Relaxed crystal structures

Ba2Pd2Zn (Immm), relaxed in r2SCAN:
{"group": "Immm", "cell": {"a": 4.542, "b": 5.991, "c": 9.802}, "sites": [["Ba", "4i", 0, 0, 0.3101], ["Pd", "4g", 0, 0.2326, 0], ["Zn", "2b", 0, 0.5, 0.5]]}

Ba3Pt2ZnSi3 (P-62m), relaxed in r2SCAN:
{"group": "P-62m", "cell": {"a": 7.296, "c": 5.095}, "sites": [["Ba", "3g", 0.6615, 0, 0.5], ["Zn", "1a", 0, 0, 0], ["Pt", "2c", "1/3", "2/3", 0], ["Si", "3f", 0.3431, 0, 0]]}

Ba3Be2ZnSi3 (P-62m), relaxed in r2SCAN:
{"group": "P-62m", "cell": {"a": 7.259, "c": 4.938}, "sites": [["Ba", "3g", 0.6683, 0, 0.5], ["Zn", "1a", 0, 0, 0], ["Be", "2c", "1/3", "2/3", 0], ["Si", "3f", 0.3485, 0, 0]]}

BaLaCuZnSi2 (P3m1), relaxed in r2SCAN:
{"group": "P3m1", "cell": {"a": 4.287, "c": 9.053}, "sites": [["Ba", "1a", 0, 0, 0], ["La", "1a", 0, 0, 0.5255], ["Zn", "1b", "1/3", "2/3", 0.2876], ["Si", "1c", "2/3", "1/3", 0.2824], ["Cu", "1c", "2/3", "1/3", 0.7399], ["Si", "1b", "1/3", "2/3", 0.7343]]}

BaLaZn2Si2 (P-3m1), relaxed in r2SCAN:
{"group": "P-3m1", "cell": {"a": 4.27, "c": 9.359}, "sites": [["Ba", "1a", 0, 0, 0], ["La", "1b", 0, 0, 0.5], ["Zn", "2d", "1/3", "2/3", 0.2745], ["Si", "2d", "2/3", "1/3", 0.2718]]}

BaThZn2Si2 (P-3m1), relaxed in r2SCAN:
{"group": "P-3m1", "cell": {"a": 4.21, "c": 9.277}, "sites": [["Ba", "1a", 0, 0, 0], ["Th", "1b", 0, 0, 0.5], ["Zn", "2d", "1/3", "2/3", 0.2798], ["Si", "2d", "2/3", "1/3", 0.2786]]}

BaThCuZnSi2 (P3m1), relaxed in r2SCAN:
{"group": "P3m1", "cell": {"a": 4.216, "c": 9.08}, "sites": [["Ba", "1a", 0, 0, 0], ["Th", "1a", 0, 0, 0.5204], ["Zn", "1b", "1/3", "2/3", 0.288], ["Si", "1c", "2/3", "1/3", 0.291], ["Cu", "1c", "2/3", "1/3", 0.7231], ["Si", "1b", "1/3", "2/3", 0.7308]]}

Ba3Th3Ni2Zn4Si6 (C2/m), relaxed in r2SCAN:
{"group": "C2/m", "cell": {"a": 7.292, "b": 12.601, "c": 9.073, "beta": 89.9}, "sites": [["Ba", "2a", 0, 0, 0], ["Ba", "4g", 0, 0.3399, 0], ["Th", "2c", 0, 0, 0.5], ["Th", "4h", 0, 0.3392, 0.5], ["Ni", "4i", 0.3356, 0, 0.2928], ["Zn", "8j", 0.3352, 0.3323, 0.2794], ["Si", "4i", 0.6589, 0, 0.2768], ["Si", "8j", 0.6727, 0.3389, 0.2803]]}

BaLaAuZnSi2 (P3m1), relaxed in r2SCAN:
{"group": "P3m1", "cell": {"a": 4.351, "c": 9.165}, "sites": [["Ba", "1a", 0, 0, 0], ["La", "1a", 0, 0, 0.5129], ["Zn", "1b", "1/3", "2/3", 0.2839], ["Si", "1c", "2/3", "1/3", 0.2767], ["Au", "1c", "2/3", "1/3", 0.7409], ["Si", "1b", "1/3", "2/3", 0.7273]]}

LiBaThZnSi2 (P3m1), relaxed in r2SCAN:
{"group": "P3m1", "cell": {"a": 4.338, "c": 8.921}, "sites": [["Ba", "1a", 0, 0, 0], ["Th", "1a", 0, 0, 0.5121], ["Zn", "1b", "1/3", "2/3", 0.2794], ["Si", "1c", "2/3", "1/3", 0.289], ["Li", "1c", "2/3", "1/3", 0.7358], ["Si", "1b", "1/3", "2/3", 0.7102]]}

BaThCuZnSi2 (P3m1), relaxed in PBEsol:
{"group": "P3m1", "cell": {"a": 4.184, "c": 8.906}, "sites": [["Ba", "1a", 0, 0, 0], ["Th", "1a", 0, 0, 0.5194], ["Zn", "1b", "1/3", "2/3", 0.2883], ["Si", "1c", "2/3", "1/3", 0.2921], ["Cu", "1c", "2/3", "1/3", 0.724], ["Si", "1b", "1/3", "2/3", 0.7308]]}

BaThCuZnSi2 (P21/m), relaxed in r2SCAN:
{"group": "P2_1/m", "cell": {"a": 7.302, "b": 4.218, "c": 9.062, "beta": 90.06}, "sites": [["Ba", "2e", 0.2568, 0.25, -0.0008], ["Th", "2e", 0.2537, 0.25, 0.5014], ["Cu", "2e", 0.5811, 0.25, 0.2861], ["Zn", "2e", 0.9153, 0.25, 0.7197], ["Si", "2e", 0.9114, 0.25, 0.2782], ["Si", "2e", 0.5793, 0.25, 0.7189]]}
